Relaxed crystal structures

Mn2AlTe4 (Pnma), relaxed in r2SCAN:
{"group": "Pnma", "cell": {"a": 14.296, "b": 8.203, "c": 6.823}, "sites": [["Mn", "4a", 0, 0, 0], ["Mn", "4c", 0.2391, 0.25, 0.493], ["Al", "4c", 0.4131, 0.25, 0.0902], ["Te", "4c", 0.4111, 0.25, 0.7084], ["Te", "4c", 0.5789, 0.25, 0.2558], ["Te", "8d", 0.3324, 0.9997, 0.258]]}

Mn3Al2Te6 (P-31c), relaxed in r2SCAN:
{"group": "P-31c", "cell": {"a": 7.145, "c": 14.204}, "sites": [["Mn", "4f", "1/3", "2/3", -0.0046], ["Mn", "2c", "1/3", "2/3", 0.25], ["Al", "4e", 0, 0, 0.0919], ["Te", "12i", 0.3544, -0.0085, 0.1242]]}

Mn2AlTe4 (Fd-3m), relaxed in r2SCAN:
{"group": "Fd-3m", "origin": 2, "cell": {"a": 11.659}, "sites": [["Mn", "16d", 0.5, 0.5, 0.5], ["Al", "8a", 0.125, 0.125, 0.125], ["Te", "32e", 0.2561, 0.2561, 0.2561]]}
